Relaxed structures: Im-3m W(110) on P63/mmc MoS2(0001)

6 cells of W(110) on 5 of MoS2(0001), with [1-1-1] along [1-100]; the film is strained by +2.6% and +0.5% in the plane and −1.1% along its normal. The learned potential PET-MAD placed the film on the substrate, for up to three pairs of terminations. DFT then relaxed up to 6 Å on each side of the interface, with the rest of the substrate held and the rest of the film rigid, and the same atoms of each slab alone.

The interface (Mo20S40W36), relaxed in r2SCAN+rVV10:
96
Lattice="0 5.4989 0 -7.9369 -2.7494 0 0 0 48" pbc="T T F"
S -6.351 -1.832 6.614
S -4.763 0.918 6.614
S -1.589 0.918 6.614
S -3.176 3.667 6.614
S -0.001 3.667 6.614
Mo -4.764 -0.916 8.169
Mo -6.352 1.833 8.169
Mo -3.177 1.833 8.169
Mo -0.002 1.833 8.169
Mo -1.59 4.583 8.169
S -6.352 -1.831 9.725
S -4.764 0.918 9.725
S -1.589 0.918 9.725
S -3.177 3.668 9.725
S -0.002 3.668 9.725
S -4.762 -0.916 12.775
S -6.349 1.833 12.775
S -3.175 1.833 12.775
S 0 1.833 12.775
S -1.587 4.582 12.775
Mo -6.349 -1.833 14.33
Mo -4.762 0.916 14.33
Mo -1.587 0.916 14.33
Mo -3.175 3.666 14.33
Mo 0 3.666 14.33
S -4.762 -0.916 15.886
S -6.349 1.833 15.886
S -3.175 1.833 15.886
S 0 1.833 15.886
S -1.587 4.582 15.886
S -6.349 -1.833 18.976
S -4.762 0.916 18.976
S -1.587 0.916 18.976
S -3.175 3.666 18.976
S 0 3.666 18.976
Mo -4.762 -0.916 20.532
Mo -6.349 1.833 20.532
Mo -3.175 1.833 20.532
Mo 0 1.833 20.532
Mo -1.587 4.582 20.532
S -6.349 -1.833 22.087
S -4.762 0.916 22.087
S -1.587 0.916 22.087
S -3.175 3.666 22.087
S 0 3.666 22.087
S -3.221 1.825 25.115
S -7.919 -0.869 25.169
S -4.821 -0.898 25.158
S -6.38 1.822 25.247
S -1.575 4.547 25.16
Mo -1.601 0.917 26.643
Mo -3.228 3.675 26.649
Mo -6.389 -1.83 26.726
Mo -4.754 0.917 26.729
Mo -0.026 3.661 26.803
S -0.065 1.758 28.25
S -3.124 1.881 28.208
S -1.734 4.631 28.314
S -4.785 -0.965 28.37
S -6.29 1.792 28.574
W -5.299 0.421 30.475
W -5.321 3.21 30.497
W -0.035 4.125 30.514
W -2.614 -0.487 30.579
W -0.059 1.403 30.604
W -2.711 2.23 30.579
W -6.621 -0.464 32.7
W -1.358 0.442 32.737
W -4.011 1.35 32.702
W -6.657 2.268 32.679
W -1.343 3.192 32.726
W -4.006 4.101 32.707
W -2.678 -0.477 34.917
W -5.324 0.442 34.911
W -0.022 1.354 34.921
W -2.677 2.272 34.921
W -5.321 3.188 34.905
W -0.027 4.104 34.91
W -6.643 -0.477 37.13
W -1.352 0.44 37.13
W -3.998 1.356 37.13
W -6.643 2.273 37.13
W -1.352 3.189 37.13
W -3.998 4.106 37.13
W -2.671 -0.476 39.336
W -5.317 0.44 39.336
W -0.026 1.357 39.336
W -2.671 2.273 39.336
W -5.317 3.19 39.336
W -0.026 4.106 39.336
W -6.637 -0.476 41.457
W -1.346 0.44 41.457
W -3.991 1.357 41.457
W -6.637 2.273 41.457
W -1.346 3.19 41.457
W -3.991 4.106 41.457

The strained slab of Im-3m W(110) alone (W36), relaxed in r2SCAN+rVV10:
36
Lattice="0 5.4989 0 -7.9369 -2.7494 0 0 0 24" pbc="T T F"
W -2.717 -0.478 6.55
W -5.364 0.439 6.55
W -0.072 1.356 6.55
W -2.718 2.273 6.55
W -5.364 3.189 6.55
W -0.072 4.106 6.55
W -4.041 -1.394 8.673
W -6.686 -0.478 8.673
W -1.395 0.439 8.673
W -4.041 1.355 8.673
W -6.686 2.272 8.673
W -1.395 3.188 8.673
W -2.718 -0.478 10.893
W -5.364 0.439 10.893
W -0.073 1.355 10.893
W -2.718 2.271 10.893
W -5.364 3.188 10.893
W -0.073 4.104 10.893
W -4.042 -1.394 13.107
W -6.688 -0.478 13.107
W -1.396 0.439 13.107
W -4.042 1.355 13.107
W -6.688 2.272 13.107
W -1.396 3.188 13.107
W -2.716 -0.477 15.313
W -5.361 0.439 15.313
W -0.07 1.356 15.313
W -2.716 2.272 15.313
W -5.361 3.189 15.313
W -0.07 4.105 15.313
W -4.035 -1.394 17.433
W -6.681 -0.477 17.433
W -1.39 0.439 17.433
W -4.035 1.356 17.433
W -6.681 2.272 17.433
W -1.39 3.189 17.433
